Relaxed structures: P-6m2 ZrTe(11-20) on P42/mnm MgF2(110)

3 cells of ZrTe(11-20) on 4 of MgF2(110), with [1-100] along [1-10]; the film is strained by +4.2% and −1.1% in the plane and −1.7% along its normal. The learned potential PET-MAD placed the film on the substrate, for up to three pairs of terminations. DFT then relaxed up to 6 Å on each side of the interface, with the rest of the substrate held and the rest of the film rigid, and the same atoms of each slab alone.

The interface (96 F, 48 Mg, 21 Te and 21 Zr atoms), relaxed in r2SCAN+rVV10:
186
Lattice="0 6.4861 0 -12.1067 0 0 0 0 46.08" pbc="T T F"
F -9.083 0.006 6.976
F -6.056 0.006 6.976
F -3.029 0.006 6.976
F -0.003 0.006 6.976
Mg -10.595 0.001 8.126
Mg -7.568 0.001 8.126
Mg -4.542 0.001 8.126
Mg -1.515 0.001 8.126
F -10.592 2.018 8.174
F -7.565 2.018 8.174
F -4.538 2.018 8.174
F -1.512 2.018 8.174
F -10.591 4.469 8.163
F -7.565 4.469 8.163
F -4.538 4.469 8.163
F -1.511 4.469 8.163
Mg -12.105 3.244 8.381
Mg -9.078 3.244 8.381
Mg -6.052 3.244 8.381
Mg -3.025 3.244 8.381
F -9.082 6.482 9.532
F -6.055 6.482 9.532
F -3.029 6.482 9.532
F -0.002 6.482 9.532
F -9.08 3.248 10.289
F -6.053 3.248 10.289
F -3.027 3.248 10.289
F 0 3.248 10.289
Mg -9.08 0 11.505
Mg -6.053 0 11.505
Mg -3.026 0 11.505
Mg 0 0 11.505
F -10.593 1.288 11.538
F -7.566 1.288 11.538
F -4.54 1.288 11.538
F -1.513 1.288 11.538
F -10.593 5.201 11.543
F -7.566 5.201 11.543
F -4.539 5.201 11.543
F -1.513 5.201 11.543
Mg -10.593 3.245 11.586
Mg -7.567 3.245 11.586
Mg -4.54 3.245 11.586
Mg -1.513 3.245 11.586
F -9.08 3.243 12.836
F -6.053 3.243 12.836
F -3.027 3.243 12.836
F 0 3.243 12.836
F -9.08 0 13.52
F -6.053 0 13.52
F -3.027 0 13.52
F 0 0 13.52
Mg -10.593 0 14.799
Mg -7.567 0 14.799
Mg -4.54 0 14.799
Mg -1.513 0 14.799
F -10.593 1.963 14.799
F -7.567 1.963 14.799
F -4.54 1.963 14.799
F -1.513 1.963 14.799
Mg -9.08 3.243 14.799
Mg -6.053 3.243 14.799
Mg -3.027 3.243 14.799
Mg 0 3.243 14.799
F -10.593 4.523 14.799
F -7.567 4.523 14.799
F -4.54 4.523 14.799
F -1.513 4.523 14.799
F -9.08 0 16.079
F -6.053 0 16.079
F -3.027 0 16.079
F 0 0 16.079
F -9.08 3.243 16.763
F -6.053 3.243 16.763
F -3.027 3.243 16.763
F 0 3.243 16.763
Mg -9.08 0 18.043
Mg -6.053 0 18.043
Mg -3.027 0 18.043
Mg 0 0 18.043
F -10.593 1.28 18.043
F -7.567 1.28 18.043
F -4.54 1.28 18.043
F -1.513 1.28 18.043
Mg -10.593 3.243 18.043
Mg -7.567 3.243 18.043
Mg -4.54 3.243 18.043
Mg -1.513 3.243 18.043
F -10.593 5.206 18.043
F -7.567 5.206 18.043
F -4.54 5.206 18.043
F -1.513 5.206 18.043
F -9.08 3.243 19.322
F -6.053 3.243 19.322
F -3.027 3.243 19.322
F 0 3.243 19.322
F -9.08 0 20.006
F -6.053 0 20.006
F -3.027 0 20.006
F 0 0 20.006
F -10.596 1.961 21.307
F -7.567 1.967 21.324
F -4.537 1.961 21.305
F -1.513 1.962 21.322
Mg -9.089 3.246 21.285
Mg -6.044 3.246 21.285
Mg -3.025 3.247 21.318
Mg -0.002 3.248 21.318
F -10.593 4.523 21.272
F -7.566 4.521 21.299
F -4.54 4.523 21.274
F -1.513 4.52 21.287
Mg -10.593 6.483 21.287
Mg -7.567 6.485 21.303
Mg -4.54 6.483 21.287
Mg -1.513 6.482 21.288
F -3.034 6.448 22.565
F -12.099 6.45 22.565
F -9.087 6.475 22.587
F -6.046 6.472 22.587
F -12.091 3.298 23.304
F -9.11 3.3 23.259
F -6.023 3.303 23.259
F -3.042 3.304 23.303
F -1.513 1.3 24.36
Mg -3.006 0.016 24.523
Mg -0.021 0.015 24.523
F -10.626 1.306 24.475
F -7.567 1.322 24.497
F -4.507 1.306 24.477
Mg -7.566 3.313 24.451
F -1.514 5.199 24.528
Mg -9.094 0.039 24.567
Mg -6.039 0.039 24.567
Mg -1.513 3.242 24.61
Mg -10.566 3.273 24.611
Mg -4.567 3.273 24.611
F -10.62 5.235 24.614
F -4.513 5.235 24.613
F -7.566 5.271 24.56
F -12.067 3.142 25.895
F -3.066 3.143 25.895
F -8.936 3.254 25.862
F -6.197 3.254 25.862
Te -9.502 0.345 27.446
Te -5.63 0.345 27.446
Te -1.512 0.279 27.392
Zr -7.566 2.61 27.685
Zr -11.607 2.348 28.026
Zr -3.525 2.347 28.026
Te -9.556 3.718 29.443
Te -5.576 3.718 29.443
Te -1.513 3.746 29.445
Zr -11.586 5.886 29.453
Zr -7.566 5.869 29.473
Zr -3.546 5.887 29.453
Te -9.572 0.468 31.305
Te -5.559 0.468 31.304
Te -1.513 0.462 31.296
Zr -11.6 2.606 31.303
Zr -7.566 2.622 31.309
Zr -3.532 2.606 31.303
Te -9.584 3.708 33.151
Te -5.548 3.708 33.151
Te -1.512 3.708 33.151
Zr -11.602 5.865 33.151
Zr -7.566 5.865 33.151
Zr -3.531 5.865 33.151
Te -9.584 0.431 35.024
Te -5.548 0.431 35.024
Te -1.512 0.431 35.024
Zr -11.601 2.578 35.008
Zr -7.565 2.578 35.008
Zr -3.53 2.578 35.008
Te -9.585 3.679 36.895
Te -5.549 3.679 36.895
Te -1.513 3.679 36.895
Zr -11.601 5.873 36.89
Zr -7.565 5.873 36.89
Zr -3.529 5.873 36.89
Zr -11.606 2.101 38.205
Zr -7.57 2.101 38.205
Zr -3.534 2.101 38.205
Te -9.585 0.203 39.08
Te -5.549 0.203 39.08
Te -1.514 0.203 39.08

The strained slab of P-6m2 ZrTe(11-20) alone (21 Te and 21 Zr atoms), relaxed in r2SCAN+rVV10:
42
Lattice="0 6.4861 0 -12.1067 0 0 0 0 25.6" pbc="T T F"
Te -9.583 0.328 6.913
Te -5.548 0.328 6.913
Te -1.512 0.329 6.913
Zr -11.601 2.245 7.765
Zr -7.565 2.245 7.765
Zr -3.53 2.245 7.764
Te -9.583 3.803 9.065
Te -5.548 3.803 9.065
Te -1.512 3.802 9.065
Zr -11.601 5.963 9.073
Zr -7.565 5.963 9.073
Zr -3.53 5.963 9.073
Te -5.547 0.524 10.95
Te -1.512 0.524 10.95
Te -9.583 0.524 10.95
Zr -11.601 2.676 10.958
Zr -7.565 2.676 10.959
Zr -3.529 2.677 10.958
Te -9.583 3.785 12.801
Te -5.547 3.785 12.801
Te -1.512 3.785 12.801
Zr -11.601 5.943 12.801
Zr -7.565 5.943 12.801
Zr -3.53 5.943 12.801
Te -9.583 0.509 14.673
Te -5.547 0.509 14.673
Te -1.511 0.509 14.673
Zr -11.6 2.656 14.657
Zr -7.564 2.656 14.657
Zr -3.529 2.656 14.657
Te -9.584 3.756 16.544
Te -5.548 3.756 16.544
Te -1.512 3.756 16.544
Zr -11.6 5.951 16.539
Zr -7.564 5.951 16.539
Zr -3.529 5.951 16.539
Zr -11.605 2.178 17.854
Zr -7.569 2.178 17.854
Zr -3.534 2.178 17.854
Te -9.584 0.28 18.73
Te -5.548 0.28 18.73
Te -1.513 0.28 18.73
